Relaxed surfaces of PrCu2Al (Cmcm)

Miller indices refer to the conventional cell with roughly a = 4.2 Å, b = 18.0 Å, c = 4.2 Å. A slab's termination, or an adsorbate's site, needn't be the most stable one. Unless it was free, the lattice is the bulk crystal's, which may come from another functional.

A (150) slab (8 Al, 16 Cu and 8 Pr atoms), relaxed in r2SCAN with the first 16 atoms held:
32
Lattice="4.2675 0 0 0 13.5656 0 0 0 24.8637" pbc="T T F"
Cu 3.201 2.076 10.446
Cu 1.067 7.658 10.633
Al 3.201 13.245 10.827
Pr 3.201 5.265 11.019
Pr 1.067 10.823 11.178
Al 1.067 2.843 11.371
Cu 3.201 8.43 11.565
Cu 1.067 0.446 11.752
Cu 3.201 12.425 13.112
Cu 1.067 4.44 13.299
Al 3.201 10.027 13.493
Pr 3.201 2.047 13.685
Pr 1.067 7.605 13.844
Al 1.067 13.191 14.037
Cu 3.201 5.212 14.231
Cu 1.067 10.794 14.418
Al 3.201 2.716 8.115
Cu 3.201 5.11 8.126
Cu 1.067 10.74 8.269
Pr 1.067 0.387 8.592
Pr 3.201 8.466 8.612
Al 1.067 6.067 8.659
Cu 1.067 3.646 8.966
Cu 3.201 11.572 8.966
Cu 1.067 1.298 15.898
Cu 3.201 9.224 15.898
Al 3.201 6.803 16.204
Pr 1.067 4.405 16.252
Pr 3.201 12.483 16.271
Cu 3.201 2.13 16.595
Cu 1.067 7.76 16.738
Al 1.067 10.155 16.749

A (150) slab (8 Al, 16 Cu and 8 Pr atoms), relaxed in r2SCAN with the first 16 atoms held:
32
Lattice="4.2675 0 0 0 13.5656 0 0 0 24.8637" pbc="T T F"
Al 3.201 2.716 6.865
Cu 3.201 5.11 6.876
Cu 1.067 10.74 7.019
Pr 1.067 0.387 7.342
Al 1.067 6.067 7.409
Pr 3.201 8.466 7.362
Cu 1.067 3.646 7.716
Cu 3.201 11.572 7.716
Cu 3.201 2.076 9.196
Cu 1.067 7.658 9.383
Al 3.201 13.245 9.577
Pr 3.201 5.265 9.769
Pr 1.067 10.823 9.928
Al 1.067 2.843 10.121
Cu 3.201 8.43 10.315
Cu 1.067 0.446 10.502
Cu 3.201 12.423 11.857
Cu 1.067 4.434 12.011
Pr 3.201 2.031 12.347
Al 3.201 10.012 12.352
Pr 1.067 7.604 12.518
Al 1.067 13.204 12.782
Cu 3.201 5.164 13.017
Cu 1.067 10.84 13.174
Cu 1.067 1.291 14.631
Cu 3.201 9.199 14.704
Al 3.201 6.787 14.92
Pr 1.067 4.387 14.986
Pr 3.201 12.49 15.019
Cu 3.201 2.131 15.278
Cu 1.067 7.745 15.447
Al 1.067 10.143 15.491

A (150) slab with H2O added as an adsorbate (16 Al, 32 Cu, 2 H, 1 O and 16 Pr atoms), relaxed in r2SCAN with the first 32 atoms held:
67
Lattice="8.535 0 0 0 13.5656 0 0 0 24.8637" pbc="T T F"
Al 3.201 2.716 6.865
Al 7.468 2.716 6.865
Cu 3.201 5.11 6.876
Cu 7.468 5.11 6.876
Cu 1.067 10.74 7.019
Cu 5.334 10.74 7.019
Pr 1.067 0.387 7.342
Pr 5.334 0.387 7.342
Al 1.067 6.067 7.409
Al 5.334 6.067 7.409
Pr 3.201 8.466 7.362
Pr 7.468 8.466 7.362
Cu 1.067 3.646 7.716
Cu 5.334 3.646 7.716
Cu 3.201 11.572 7.716
Cu 7.468 11.572 7.716
Cu 3.201 2.076 9.196
Cu 7.468 2.076 9.196
Cu 1.067 7.658 9.383
Cu 5.334 7.658 9.383
Al 3.201 13.245 9.577
Al 7.468 13.245 9.577
Pr 3.201 5.265 9.769
Pr 7.468 5.265 9.769
Pr 1.067 10.823 9.928
Pr 5.334 10.823 9.928
Al 1.067 2.843 10.121
Al 5.334 2.843 10.121
Cu 3.201 8.43 10.315
Cu 7.468 8.43 10.315
Cu 1.067 0.446 10.502
Cu 5.334 0.446 10.502
Cu 3.124 12.446 11.863
Cu 7.545 12.447 11.863
Cu 1.067 4.42 12.027
Cu 5.334 4.451 12.004
Pr 3.249 2.05 12.346
Pr 7.42 2.05 12.346
Al 3.203 10.027 12.389
Al 7.465 10.028 12.387
Pr 1.066 7.585 12.476
Pr 5.335 7.589 12.497
Al 5.335 13.055 12.781
Al 1.067 13.385 12.817
Cu 1.067 11.053 12.907
Cu 3.199 5.17 13.023
Cu 7.469 5.17 13.023
Cu 5.334 10.677 13.411
Cu 5.334 1.21 14.612
Cu 1.067 1.47 14.578
Cu 3.352 9.193 14.731
Cu 7.321 9.192 14.731
Al 3.21 6.792 14.922
Al 7.459 6.791 14.923
Pr 1.067 4.406 15.013
Pr 5.334 4.401 14.984
Al 1.068 9.986 15.008
Pr 3.123 12.467 15.062
Pr 7.547 12.468 15.061
Cu 3.235 2.146 15.273
Cu 7.434 2.145 15.274
Cu 1.067 7.669 15.461
Cu 5.335 7.782 15.478
Al 5.336 10.208 15.782
H 1.067 0.563 16.75
O 1.067 13.147 16.868
H 1.064 12.965 17.816

A (150) slab with H2O added as an adsorbate (16 Al, 32 Cu, 2 H, 1 O and 16 Pr atoms), relaxed in r2SCAN with the first 32 atoms held:
67
Lattice="8.535 0 0 0 13.5656 0 0 0 24.8637" pbc="T T F"
Al 3.201 2.716 6.865
Al 7.468 2.716 6.865
Cu 3.201 5.11 6.876
Cu 7.468 5.11 6.876
Cu 1.067 10.74 7.019
Cu 5.334 10.74 7.019
Pr 1.067 0.387 7.342
Pr 5.334 0.387 7.342
Al 1.067 6.067 7.409
Al 5.334 6.067 7.409
Pr 3.201 8.466 7.362
Pr 7.468 8.466 7.362
Cu 1.067 3.646 7.716
Cu 5.334 3.646 7.716
Cu 3.201 11.572 7.716
Cu 7.468 11.572 7.716
Cu 3.201 2.076 9.196
Cu 7.468 2.076 9.196
Cu 1.067 7.658 9.383
Cu 5.334 7.658 9.383
Al 3.201 13.245 9.577
Al 7.468 13.245 9.577
Pr 3.201 5.265 9.769
Pr 7.468 5.265 9.769
Pr 1.067 10.823 9.928
Pr 5.334 10.823 9.928
Al 1.067 2.843 10.121
Al 5.334 2.843 10.121
Cu 3.201 8.43 10.315
Cu 7.468 8.43 10.315
Cu 1.067 0.446 10.502
Cu 5.334 0.446 10.502
Cu 3.27 12.431 11.851
Cu 7.403 12.43 11.851
Cu 1.067 4.427 12.025
Cu 5.335 4.442 11.996
Pr 3.179 2.025 12.342
Pr 7.492 2.025 12.342
Al 3.183 10.028 12.357
Al 7.486 10.027 12.357
Pr 1.067 7.58 12.462
Pr 5.334 7.628 12.473
Al 1.069 13.058 12.754
Al 5.337 13.293 12.823
Cu 3.191 5.153 13.011
Cu 7.479 5.153 13.01
Cu 5.334 10.933 13.042
Cu 1.066 10.686 13.376
Cu 1.069 1.257 14.554
Cu 5.336 1.307 14.689
Cu 3.126 9.218 14.71
Cu 7.546 9.218 14.711
Pr 5.337 4.378 14.942
Al 3.205 6.797 14.863
Al 7.464 6.798 14.862
Pr 3.193 12.486 15.032
Pr 7.477 12.486 15.033
Pr 1.067 4.385 15.137
Cu 3.178 2.135 15.249
Cu 7.495 2.133 15.25
Al 5.337 10.129 15.315
Cu 5.335 7.743 15.409
Cu 1.068 7.797 15.382
Al 1.069 10.177 15.738
O 1.05 5.213 17.608
H 0.27 5.787 17.646
H 1.791 5.84 17.619

A (150) slab (16 Al, 32 Cu and 16 Pr atoms), relaxed in r2SCAN with the first 32 atoms held:
64
Lattice="8.535 0 0 0 13.5656 0 0 0 24.8637" pbc="T T F"
Al 3.201 2.716 6.865
Al 7.468 2.716 6.865
Cu 3.201 5.11 6.876
Cu 7.468 5.11 6.876
Cu 1.067 10.74 7.019
Cu 5.334 10.74 7.019
Pr 1.067 0.387 7.342
Pr 5.334 0.387 7.342
Al 1.067 6.067 7.409
Al 5.334 6.067 7.409
Pr 3.201 8.466 7.362
Pr 7.468 8.466 7.362
Cu 1.067 3.646 7.716
Cu 5.334 3.646 7.716
Cu 3.201 11.572 7.716
Cu 7.468 11.572 7.716
Cu 3.201 2.076 9.196
Cu 7.468 2.076 9.196
Cu 1.067 7.658 9.383
Cu 5.334 7.658 9.383
Al 3.201 13.245 9.577
Al 7.468 13.245 9.577
Pr 3.201 5.265 9.769
Pr 7.468 5.265 9.769
Pr 1.067 10.823 9.928
Pr 5.334 10.823 9.928
Al 1.067 2.843 10.121
Al 5.334 2.843 10.121
Cu 3.201 8.43 10.315
Cu 7.468 8.43 10.315
Cu 1.067 0.446 10.502
Cu 5.334 0.446 10.502
Cu 3.188 12.42 11.857
Cu 7.478 12.42 11.857
Cu 1.067 4.436 12.006
Cu 5.334 4.432 12.01
Pr 3.203 2.025 12.344
Pr 7.465 2.025 12.344
Al 3.205 10.015 12.345
Al 7.466 10.015 12.345
Pr 1.067 7.608 12.487
Pr 5.334 7.602 12.485
Al 1.066 13.207 12.793
Al 5.333 13.171 12.781
Cu 3.2 5.163 13.009
Cu 7.468 5.163 13.009
Cu 1.068 10.842 13.174
Cu 5.336 10.804 13.225
Cu 1.066 1.304 14.629
Cu 5.334 1.298 14.607
Cu 3.211 9.235 14.703
Cu 7.456 9.235 14.703
Al 3.199 6.816 14.88
Al 7.469 6.816 14.88
Pr 1.066 4.395 14.973
Pr 5.334 4.402 14.977
Pr 3.201 12.503 15.033
Pr 7.466 12.503 15.033
Cu 3.205 2.152 15.258
Cu 7.463 2.152 15.258
Cu 1.066 7.769 15.41
Cu 5.334 7.78 15.406
Al 1.066 10.165 15.501
Al 5.333 10.178 15.565

A (150) slab with NH3 added as an adsorbate (16 Al, 32 Cu, 3 H, 1 N and 16 Pr atoms), relaxed in r2SCAN with the first 32 atoms held:
68
Lattice="8.535 0 0 0 13.5656 0 0 0 24.8637" pbc="T T F"
Al 3.201 2.716 6.865
Al 7.468 2.716 6.865
Cu 3.201 5.11 6.876
Cu 7.468 5.11 6.876
Cu 1.067 10.74 7.019
Cu 5.334 10.74 7.019
Pr 1.067 0.387 7.342
Pr 5.334 0.387 7.342
Al 1.067 6.067 7.409
Al 5.334 6.067 7.409
Pr 3.201 8.466 7.362
Pr 7.468 8.466 7.362
Cu 1.067 3.646 7.716
Cu 5.334 3.646 7.716
Cu 3.201 11.572 7.716
Cu 7.468 11.572 7.716
Cu 3.201 2.076 9.196
Cu 7.468 2.076 9.196
Cu 1.067 7.658 9.383
Cu 5.334 7.658 9.383
Al 3.201 13.245 9.577
Al 7.468 13.245 9.577
Pr 3.201 5.265 9.769
Pr 7.468 5.265 9.769
Pr 1.067 10.823 9.928
Pr 5.334 10.823 9.928
Al 1.067 2.843 10.121
Al 5.334 2.843 10.121
Cu 3.201 8.43 10.315
Cu 7.468 8.43 10.315
Cu 1.067 0.446 10.502
Cu 5.334 0.446 10.502
Cu 3.262 12.428 11.852
Cu 7.408 12.428 11.852
Cu 1.067 4.437 12.013
Cu 5.335 4.45 11.984
Pr 3.178 2.024 12.341
Pr 7.491 2.024 12.341
Al 3.184 10.026 12.357
Al 7.484 10.025 12.357
Pr 1.067 7.587 12.479
Pr 5.335 7.629 12.481
Al 1.067 13.079 12.757
Al 5.335 13.291 12.819
Cu 3.192 5.161 13.003
Cu 7.478 5.161 13.004
Cu 5.334 10.929 13.056
Cu 1.066 10.71 13.352
Cu 1.067 1.253 14.579
Cu 5.334 1.293 14.702
Cu 3.132 9.208 14.709
Cu 7.538 9.207 14.709
Pr 5.334 4.365 14.917
Al 3.202 6.789 14.878
Al 7.468 6.788 14.88
Pr 3.193 12.483 15.029
Pr 7.476 12.482 15.028
Pr 1.067 4.371 15.128
Cu 3.179 2.122 15.269
Cu 7.49 2.122 15.268
Al 5.335 10.123 15.333
Cu 5.335 7.734 15.414
Cu 1.068 7.774 15.412
Al 1.067 10.168 15.709
N 1.065 4.707 17.77
H 0.237 5.237 18.023
H 1.862 5.288 18.011
H 1.095 3.881 18.357

A (010) slab (2 Al, 4 Cu and 2 Pr atoms), relaxed in r2SCAN with the first 4 atoms held:
8
Lattice="4.1784 0 0 0 4.2675 0 0 0 22.986" pbc="T T F"
Cu 0 3.201 6.761
Cu 0 1.067 7.814
Pr 2.089 3.201 8.969
Al 0 1.067 10.244
Cu 2.089 1.067 11.464
Cu 0 3.201 11.451
Al 2.089 3.201 12.716
Pr 0 1.067 13.695

A (010) slab with H2O added as an adsorbate (8 Al, 16 Cu, 2 H, 1 O and 8 Pr atoms), relaxed in r2SCAN with the first 16 atoms held:
35
Lattice="0 8.535 0 -8.3568 -4.2675 0 0 0 22.986" pbc="T T F"
Cu -4.178 -1.067 6.761
Cu -4.178 3.201 6.761
Cu 0 3.201 6.761
Cu 0 7.468 6.761
Cu -4.178 1.067 7.814
Cu 0 1.067 7.814
Cu -4.178 5.334 7.814
Cu 0 5.334 7.814
Pr -6.268 -1.067 8.969
Pr -2.089 -1.067 8.969
Pr -6.268 3.201 8.969
Pr -2.089 3.201 8.969
Al -4.178 1.067 10.244
Al 0 1.067 10.244
Al -4.178 5.334 10.244
Al 0 5.334 10.244
Cu -8.323 -1.067 11.427
Cu -3.993 -1.067 11.446
Cu -2.075 0.939 11.457
Cu -6.284 1.181 11.464
Cu -8.353 3.201 11.479
Cu -4.364 3.201 11.457
Cu -6.284 5.22 11.464
Cu -2.075 5.462 11.457
Al -6.17 -1.067 12.537
Al -2.148 3.201 12.489
Al -6.349 3.201 12.891
Al -2.01 7.468 12.883
Pr -4.172 1.068 13.673
Pr -0.006 1.192 13.733
Pr -0.006 5.21 13.733
Pr -4.172 5.333 13.673
H -6.839 -1.067 15.096
O -7.719 -1.067 15.6
H -7.495 -1.067 16.54

A (010) slab with H2O added as an adsorbate (8 Al, 16 Cu, 2 H, 1 O and 8 Pr atoms), relaxed in r2SCAN with the first 16 atoms held:
35
Lattice="0 8.535 0 -8.3568 -4.2675 0 0 0 22.986" pbc="T T F"
Cu -4.178 -1.067 6.761
Cu -4.178 3.201 6.761
Cu 0 3.201 6.761
Cu 0 7.468 6.761
Cu -4.178 1.067 7.814
Cu 0 1.067 7.814
Cu -4.178 5.334 7.814
Cu 0 5.334 7.814
Pr -6.268 -1.067 8.969
Pr -2.089 -1.067 8.969
Pr -6.268 3.201 8.969
Pr -2.089 3.201 8.969
Al -4.178 1.067 10.244
Al 0 1.067 10.244
Al -4.178 5.334 10.244
Al 0 5.334 10.244
Cu 0 3.208 11.413
Cu -4.045 -1.068 11.457
Cu -2.084 0.957 11.458
Cu -6.274 1.141 11.46
Cu -4.312 3.199 11.457
Cu -6.272 5.224 11.458
Cu -2.083 5.408 11.46
Cu 0 7.47 11.477
Al -6.221 -1.089 12.57
Al -2.136 3.178 12.57
Al -6.318 3.186 12.846
Al -2.039 7.454 12.846
Pr -4.183 1.055 13.688
Pr 0 1.126 13.737
Pr 0 5.238 13.671
Pr -4.173 5.322 13.688
H -7.587 3.744 15.963
H -0.77 8.012 15.963
O 0 0.05 16.141

A (010) slab with NH3 added as an adsorbate (8 Al, 16 Cu, 3 H, 1 N and 8 Pr atoms), relaxed in r2SCAN with the first 20 atoms held:
36
Lattice="0 8.535 0 -8.3568 -4.2675 0 0 0 22.986" pbc="T T F"
Pr -4.178 1.067 6.784
Pr 0 1.067 6.784
Pr -4.178 5.334 6.784
Pr 0 5.334 6.784
Al -6.268 -1.067 7.761
Al -2.089 -1.067 7.761
Al -6.268 3.201 7.761
Al -2.089 3.201 7.761
Cu -6.268 -3.201 9.006
Cu -4.178 -1.067 9.041
Cu -6.268 1.067 9.006
Cu -2.089 1.067 9.006
Cu -4.178 3.201 9.041
Cu 0 3.201 9.041
Cu -2.089 5.334 9.006
Cu 0 7.468 9.041
Al -4.178 1.067 10.242
Al 0 1.067 10.242
Al -4.178 5.334 10.242
Al 0 5.334 10.242
Pr -6.286 -1.069 11.51
Pr -6.268 3.19 11.478
Pr -2.07 3.199 11.514
Pr -2.09 7.457 11.478
Cu -0.001 1.027 12.662
Cu -4.173 1.067 12.674
Cu -0.001 5.149 12.682
Cu -4.187 5.334 12.674
Cu -0.001 7.364 13.626
Cu -4.158 -1.068 13.71
Cu -4.205 3.2 13.712
Cu -8.345 -1.152 13.93
H -7.421 -2.609 15.84
N -8.286 -2.081 15.771
H -0.688 1.512 15.816
H -8.353 -1.473 16.581

A (010) slab with NH3 added as an adsorbate (8 Al, 16 Cu, 3 H, 1 N and 8 Pr atoms), relaxed in r2SCAN with the first 16 atoms held:
36
Lattice="0 8.535 0 -8.3568 -4.2675 0 0 0 22.986" pbc="T T F"
Cu -4.178 -1.067 6.761
Cu -4.178 3.201 6.761
Cu 0 3.201 6.761
Cu 0 7.468 6.761
Cu -4.178 1.067 7.814
Cu 0 1.067 7.814
Cu -4.178 5.334 7.814
Cu 0 5.334 7.814
Pr -6.268 -1.067 8.969
Pr -2.089 -1.067 8.969
Pr -6.268 3.201 8.969
Pr -2.089 3.201 8.969
Al -4.178 1.067 10.244
Al 0 1.067 10.244
Al -4.178 5.334 10.244
Al 0 5.334 10.244
Cu -0.001 7.468 11.44
Cu -6.272 -3.185 11.461
Cu -4.207 -1.067 11.454
Cu -6.267 1.044 11.453
Cu -2.086 1.083 11.461
Cu -4.15 3.2 11.454
Cu -0.002 3.203 11.451
Cu -2.089 5.31 11.454
Al -6.284 -1.061 12.735
Al -6.264 3.188 12.68
Al -2.075 3.206 12.739
Al -2.094 7.455 12.681
Pr 0 1.048 13.686
Pr -4.171 1.064 13.691
Pr -4.187 5.333 13.69
Pr -0.001 5.345 13.785
N -0.092 5.122 16.463
H -0.844 4.473 16.676
H -7.591 0.454 16.83
H -0.276 5.98 16.972
